Relaxed surfaces of Sr3PbO (P63/mmc)

Miller indices refer to the conventional cell with roughly a = 7.3 Å, c = 6.0 Å. A slab's termination, or an adsorbate's site, needn't be the most stable one. Unless it was free, the lattice is the bulk crystal's, which may come from another functional.

A (10-11) slab (6 O, 6 Pb and 18 Sr atoms), relaxed in r2SCAN with the first 12 atoms held:
30
Lattice="7.3257 0 0 3.6628 8.8084 0 0 0 28.6032" pbc="T T F"
Sr 5.423 7.017 12.101
Sr 9.228 7.017 12.101
O 0 0 12.496
Sr 1.76 1.792 12.892
Sr 5.565 1.792 12.892
Pb 3.663 4.702 14.33
Sr 7.326 4.643 14.387
O 7.326 2.119 14.697
Sr 3.663 8.404 15.007
Pb 7.326 8.345 15.064
Sr 1.76 2.447 16.502
Sr 5.565 2.447 16.502
Sr 3.657 2.365 7.435
O 3.657 4.504 8.191
Sr 5.403 6.102 8.543
Sr 9.239 6.104 8.543
Sr 7.323 0.534 9.94
Pb 3.66 0.285 9.998
O 3.658 6.693 10.194
Sr 3.656 4.06 10.626
Pb 7.318 4.142 10.719
O 7.314 4.26 16.967
Sr 5.547 6.065 17.182
Sr 8.95 6.118 17.632
Pb 7.284 0.156 18.549
Sr 3.64 0.141 19.176
Pb 3.625 3.707 19.194
O 6.86 6.468 19.227
Sr 7.248 3.743 19.47
Sr 4.789 6.524 20.509

A (10-10) slab (4 O, 4 Pb and 12 Sr atoms), relaxed in r2SCAN:
20
Lattice="6.1105 0 0 0 7.3257 0 0 0 25.9737" pbc="T T F"
Sr 4.583 0 7.776
Pb 4.583 3.663 7.967
Sr 1.528 1.884 8.825
Sr 1.528 5.442 8.825
O 0.016 0 9.724
O 3.039 0 9.724
Sr 4.583 1.756 10.842
Sr 4.583 5.57 10.842
Sr 1.528 0 11.797
Pb 1.528 3.663 11.963
Pb 4.583 0 14.01
Sr 4.583 3.663 14.177
Sr 1.528 1.907 15.132
Sr 1.528 5.418 15.132
O 3.072 3.663 16.25
O 6.094 3.663 16.25
Sr 4.583 1.779 17.149
Sr 4.583 5.547 17.149
Pb 1.528 0 18.006
Sr 1.528 3.663 18.197

A (10-11) slab (6 O, 6 Pb and 18 Sr atoms), relaxed in r2SCAN with the first 10 atoms held:
30
Lattice="7.3257 0 0 3.6628 8.8084 0 0 0 27.1647" pbc="T T F"
Pb 3.663 4.702 12.101
Sr 7.326 4.643 12.158
O 7.326 2.119 12.468
Pb 7.326 8.345 12.835
Sr 3.663 8.404 12.778
Sr 1.76 2.447 14.273
Sr 5.565 2.447 14.273
O 7.326 4.239 14.668
Sr 5.565 6.031 15.064
Sr 9.086 6.031 15.064
Sr 7.326 0.197 7.588
Sr 3.663 4.34 7.646
Pb 3.663 0.578 7.906
O 3.663 6.622 8.131
Pb 7.326 4.066 8.603
Sr 5.402 6.931 9.717
Sr 9.249 6.931 9.717
O 3.663 8.78 10.245
Sr 1.749 1.78 10.594
Sr 5.577 1.78 10.594
Sr 3.663 0.068 16.544
Pb 7.326 0.117 16.697
O 7.326 6.348 16.994
Sr 7.326 3.817 17.111
Pb 3.663 3.794 17.283
Sr 5.607 6.687 18.772
Sr 9.045 6.687 18.772
O 7.326 8.65 19.042
Sr 1.933 1.508 19.434
Sr 5.393 1.508 19.434

A (20-21) slab (16 O, 16 Pb and 48 Sr atoms), relaxed in r2SCAN with the first 38 atoms held:
80
Lattice="14.2484 0 0 -3.7664 14.159 0 0 0 26.6614" pbc="T T F"
Sr 0.405 0.108 11.616
Sr -1.478 7.187 11.616
Sr 7.456 0.162 11.725
Pb -0.573 3.638 11.688
Sr 6.551 3.564 11.725
Sr 5.573 7.241 11.725
Sr 4.668 10.644 11.725
Pb -2.456 10.717 11.688
O 5.241 1.394 11.923
O 3.358 8.474 11.923
Sr 3.026 2.626 12.121
Sr 2.048 6.304 12.121
Sr 1.142 9.706 12.121
Sr 0.164 13.383 12.121
Sr 10.077 2.681 12.231
Pb 9.172 6.23 12.158
Sr 8.194 9.76 12.231
Pb 7.289 13.309 12.158
O 7.862 2.091 13.331
O 5.978 9.171 13.331
Sr 5.646 1.502 14.431
Sr 3.763 8.581 14.431
Sr 12.697 1.556 14.54
Pb 4.668 5.032 14.504
Sr 11.792 4.958 14.54
Sr 10.814 8.636 14.54
Sr 9.909 12.038 14.54
Pb 2.785 12.111 14.504
O 10.482 2.788 14.738
O 8.599 9.868 14.738
Sr 9.172 0.618 14.937
Sr 8.267 4.021 14.937
Sr 7.289 7.698 14.937
Sr 6.383 11.1 14.937
Pb 2.048 0.545 14.973
Sr 1.069 4.075 15.046
Pb 0.164 7.624 14.973
Sr -0.814 11.154 15.046
Sr 5.206 12.394 8.028
O 7.266 13.229 8.058
Sr 6.599 5.588 8.151
Sr 1.127 2.104 9.01
Sr 0.267 5.834 8.988
Pb 6.661 9.109 9.03
Sr -0.647 9.228 8.993
Sr -1.681 12.909 9.009
Sr 11.623 0.985 9.054
Pb 8.417 2.605 9.05
Sr 8.852 12.012 9.093
O 12.199 7.041 9.233
O 10.423 14.119 9.208
Sr 5.007 1.345 9.333
Sr 3.162 8.415 9.321
Pb 3.601 4.752 9.429
Sr 10.946 4.887 9.409
Sr 9.989 8.229 9.401
Pb 1.823 11.856 9.412
O 2.596 0.694 10.438
O 0.692 7.767 10.419
O 13.148 3.495 16.242
O 11.244 10.568 16.224
Pb 10.239 6.51 17.233
Pb 8.25 13.565 17.249
Sr 10.678 2.847 17.34
Sr 3.851 3.033 17.261
Sr 2.894 6.375 17.252
Sr 8.833 9.917 17.329
O 1.641 4.221 17.429
O -0.349 11.302 17.453
Pb 7.179 2.153 17.632
Pb 5.423 8.657 17.611
Sr 2.216 10.277 17.608
Sr 1.221 13.408 17.568
Sr 0.239 2.034 17.669
Sr -0.676 5.428 17.673
Sr -1.536 9.158 17.652
Sr -2.494 12.512 17.652
Sr 7.241 5.674 18.511
O 2.808 12.192 18.604
Sr 4.867 13.027 18.633

A (11-21) slab (8 O, 8 Pb and 24 Sr atoms), relaxed in r2SCAN with the first 14 atoms held:
40
Lattice="9.5396 0 0 1.1012 9.4758 0 0 0 27.9056" pbc="T T F"
Sr 2.08 8.986 12.291
Sr 4.287 1.096 12.351
Sr 6.244 4.2 12.412
Pb 9.662 5.773 12.351
O 3.914 3.485 13.137
Pb 7.705 1.198 13.922
Sr 1.584 2.771 13.861
Sr 3.541 5.875 13.922
Sr 6.85 7.461 13.983
O 5.871 5.228 14.708
Sr 4.893 2.996 15.432
Sr 8.201 4.582 15.493
Pb 4.037 9.258 15.493
Sr 10.158 7.685 15.554
Sr 7.954 0.226 7.781
O 8.549 7.535 8.595
Sr 6.953 5.767 8.755
Sr 2.494 0.574 9.26
Sr 1.225 6.994 9.286
Pb 5.83 2.314 9.413
O 10.593 9.421 9.81
Sr 9.119 2.32 10.72
Sr 3.073 3.984 10.818
Sr 8.122 8.616 10.752
Pb 4.74 7.236 10.908
O 1.973 1.723 11.446
O 7.871 7 16.211
Sr 7.425 9.407 16.902
Sr 0.255 1.434 17.069
Pb 2.029 4.738 17.086
Sr 5.364 6.18 17.128
O 9.819 8.775 17.958
Pb 6.984 3.247 18.404
Sr 8.652 6.586 18.495
Sr 2.671 8.341 18.894
Sr 3.641 1.925 19.072
O 1.17 1.312 19.368
Pb 6.028 8.343 19.829
Sr 0.51 3.473 19.891
Sr 7.933 0.465 20.023
